Relaxed structures: Pm-3m FeRh(110) on Pca21 HfO2(110)

3 cells of FeRh(110) on 1 of HfO2(110), with [1-11] along [001]; the film is strained by −1.0% and −2.5% in the plane and +1.9% along its normal. The learned potential PET-MAD placed the film on the substrate, for up to three pairs of terminations. DFT then relaxed up to 6 Å on each side of the interface, with the rest of the substrate held and the rest of the film rigid, and the same atoms of each slab alone.

The interface (18 Fe, 20 Hf, 40 O and 18 Rh atoms), relaxed in r2SCAN+rVV10:
96
Lattice="5.0371 0 0 0 7.2403 0 0 0 43.2" pbc="T T F"
O 3.401 0.472 6.8
O 1.214 3.314 6.768
O 3.82 3.242 6.944
Hf 4.978 1.577 7.245
Hf 0.032 4.904 7.211
O 0.848 6.813 7.291
O 3.265 5.319 8.103
Hf 2.527 3.36 8.521
Hf 2.541 7.155 8.544
O 1.272 1.675 8.87
O 3.815 1.631 8.979
O 0.751 4.509 8.971
O 1.259 6.786 10.345
O 3.223 3.944 10.392
O 3.778 6.698 10.486
Hf 0.021 1.244 10.658
Hf 5.015 5.037 10.804
O 0.703 3.073 11.254
O 3.213 1.577 11.698
Hf 2.522 6.875 12.204
Hf 2.522 3.377 12.332
O 1.261 5.201 12.477
O 0.694 0.687 12.552
O 3.779 5.086 12.588
O 3.213 0.195 14.028
O 1.261 3.036 13.993
O 3.779 2.921 14.103
Hf 0.003 4.745 14.249
Hf 0.003 1.247 14.377
O 0.694 6.545 14.883
O 3.213 5.05 15.315
Hf 2.522 3.107 15.821
Hf 2.522 6.85 15.949
O 1.261 1.434 16.095
O 3.779 1.319 16.205
O 0.694 4.16 16.169
O 3.213 3.668 17.645
O 1.261 6.509 17.61
O 3.779 6.394 17.72
Hf 0.003 0.978 17.866
Hf 0.003 4.721 17.994
O 0.691 2.776 18.49
O 3.207 1.279 18.929
Hf 2.515 6.572 19.433
Hf 2.52 3.092 19.546
O 1.259 4.912 19.711
O 0.693 0.388 19.807
O 3.788 4.788 19.838
O 1.25 2.758 21.204
O 3.775 2.612 21.288
O 3.207 7.093 21.275
Hf 5.016 4.429 21.546
Hf 4.988 0.934 21.627
O 0.649 6.219 22.167
O 3.264 4.735 22.643
Hf 2.48 2.762 22.947
Hf 2.411 6.579 23.149
O 1.22 1.127 23.195
O 3.666 1.062 23.469
O 0.808 3.839 23.452
Fe 1.267 3.887 25.336
Fe 3.338 1.3 25.433
Fe 4.851 6.142 25.628
Rh 0.8 1.327 25.65
Rh 3.842 3.78 25.7
Rh 2.338 6.168 25.785
Fe 4.854 2.549 27.646
Rh 4.013 0.148 27.747
Rh 2.322 2.543 27.714
Fe 1.482 0.172 27.763
Fe 3.171 4.932 27.779
Rh 0.648 4.964 27.75
Rh 0.643 1.356 29.873
Fe 3.162 1.352 29.862
Rh 4.015 3.745 29.872
Fe 1.495 3.75 29.863
Rh 2.331 6.173 29.878
Fe 4.849 6.17 29.876
Fe 1.491 0.137 32.005
Rh 4.01 0.137 32.005
Rh 2.331 2.551 32.005
Fe 4.849 2.551 32.005
Rh 0.652 4.964 32.005
Fe 3.17 4.964 32.005
Rh 0.652 1.344 34.156
Fe 3.17 1.344 34.156
Fe 1.491 3.758 34.156
Rh 4.01 3.758 34.156
Rh 2.331 6.171 34.156
Fe 4.849 6.171 34.156
Fe 1.491 0.137 36.306
Rh 4.01 0.137 36.306
Rh 2.331 2.551 36.306
Fe 4.849 2.551 36.306
Rh 0.652 4.964 36.306
Fe 3.17 4.964 36.306

The strained slab of Pm-3m FeRh(110) alone (18 Fe and 18 Rh atoms), relaxed in r2SCAN+rVV10:
36
Lattice="5.0371 0 0 0 7.2403 0 0 0 24" pbc="T T F"
Fe 3.449 1.196 6.582
Fe 1.77 3.609 6.582
Fe 0.091 6.023 6.582
Rh 0.93 1.196 6.794
Rh 4.289 3.609 6.794
Rh 2.61 6.023 6.794
Fe 0.092 2.403 8.792
Rh 2.611 2.403 8.807
Rh 0.931 4.817 8.807
Fe 3.45 4.817 8.792
Fe 1.771 7.23 8.792
Rh 4.29 7.23 8.807
Rh 0.933 1.198 10.94
Fe 3.451 1.197 10.946
Fe 1.772 3.611 10.946
Rh 4.291 3.611 10.94
Fe 0.093 6.024 10.946
Rh 2.612 6.024 10.94
Fe 0.095 2.406 13.075
Rh 2.614 2.406 13.075
Rh 0.935 4.819 13.075
Fe 3.454 4.819 13.075
Fe 1.775 7.233 13.075
Rh 4.293 7.233 13.075
Rh 0.935 1.199 15.226
Fe 3.454 1.199 15.226
Fe 1.775 3.612 15.226
Rh 4.293 3.612 15.226
Fe 0.095 6.026 15.226
Rh 2.614 6.026 15.226
Fe 0.095 2.406 17.378
Rh 2.614 2.406 17.378
Rh 0.935 4.819 17.378
Fe 3.454 4.819 17.378
Fe 1.775 7.233 17.378
Rh 4.293 7.233 17.378

The interface (18 Fe, 20 Hf, 40 O and 18 Rh atoms), relaxed in r2SCAN+rVV10:
96
Lattice="5.0371 0 0 0 7.2403 0 0 0 44.8" pbc="T T F"
O 2.795 5.448 7.215
Hf 2.341 3.586 7.981
O 1.345 1.646 8.102
O 3.802 1.599 8.1
Hf 2.594 7.216 8.149
O 0.573 4.338 8.261
O 1.236 6.777 9.602
Hf 0.006 1.331 9.725
O 3.14 4.017 9.687
O 3.785 6.713 9.756
Hf 0.004 5.002 10.042
O 0.665 3.06 10.563
O 3.188 1.602 10.918
Hf 2.492 6.926 11.501
Hf 2.506 3.368 11.632
O 0.689 0.696 11.808
O 1.266 5.207 11.755
O 3.778 5.075 11.857
O 3.213 0.195 13.305
O 1.261 3.036 13.27
O 3.779 2.921 13.38
Hf 0.003 4.745 13.525
Hf 0.003 1.247 13.653
O 0.694 6.545 14.159
O 3.213 5.05 14.592
Hf 2.522 3.107 15.098
Hf 2.522 6.85 15.226
O 1.261 1.434 15.371
O 0.694 4.16 15.446
O 3.779 1.319 15.481
O 3.213 3.668 16.922
O 1.261 6.509 16.887
O 3.779 6.394 16.997
Hf 0.003 0.978 17.143
Hf 0.003 4.721 17.27
O 0.694 2.778 17.776
O 3.213 1.283 18.209
Hf 2.522 6.581 18.715
Hf 2.522 3.083 18.843
O 1.261 4.907 18.988
O 0.694 0.393 19.063
O 3.779 4.792 19.099
O 1.261 2.745 20.494
O 3.208 7.135 20.549
O 3.763 2.637 20.635
Hf 0.003 4.442 20.746
Hf 5.02 0.951 20.858
O 0.688 6.242 21.387
O 3.256 4.779 21.895
Hf 2.497 2.846 22.403
Hf 2.499 6.536 22.529
O 1.269 1.12 22.573
O 0.648 3.804 22.655
O 3.753 1.042 22.756
O 1.167 6.115 24.044
Hf 0.057 0.549 24.212
O 3.05 3.507 24.21
Hf 4.828 4.41 24.391
O 3.711 6.268 24.393
O 0.453 2.406 24.909
Fe 3.759 6.648 26.583
Fe 0.483 1.949 26.73
Fe 2.247 4.267 26.653
Rh 1.273 6.696 26.931
Rh 3.015 1.844 26.973
Rh 4.747 4.343 27.085
Fe 2.165 0.666 28.939
Rh 4.688 0.666 28.971
Rh 1.343 3.096 29.005
Fe 3.84 3.052 29.008
Fe 0.529 5.537 29.032
Rh 3.022 5.493 28.966
Fe 0.494 1.878 31.11
Rh 3.012 1.87 31.128
Fe 2.183 4.301 31.12
Rh 4.695 4.292 31.123
Rh 1.343 6.72 31.134
Fe 3.855 6.705 31.109
Fe 2.177 0.675 33.257
Rh 4.696 0.675 33.257
Rh 1.338 3.089 33.257
Fe 3.856 3.089 33.257
Fe 0.498 5.502 33.257
Rh 3.017 5.502 33.257
Fe 0.498 1.882 35.408
Rh 3.017 1.882 35.408
Fe 2.177 4.295 35.408
Rh 4.696 4.295 35.408
Rh 1.338 6.709 35.408
Fe 3.856 6.709 35.408
Fe 2.177 0.675 37.559
Rh 4.696 0.675 37.559
Rh 1.338 3.089 37.559
Fe 3.856 3.089 37.559
Fe 0.498 5.502 37.559
Rh 3.017 5.502 37.559
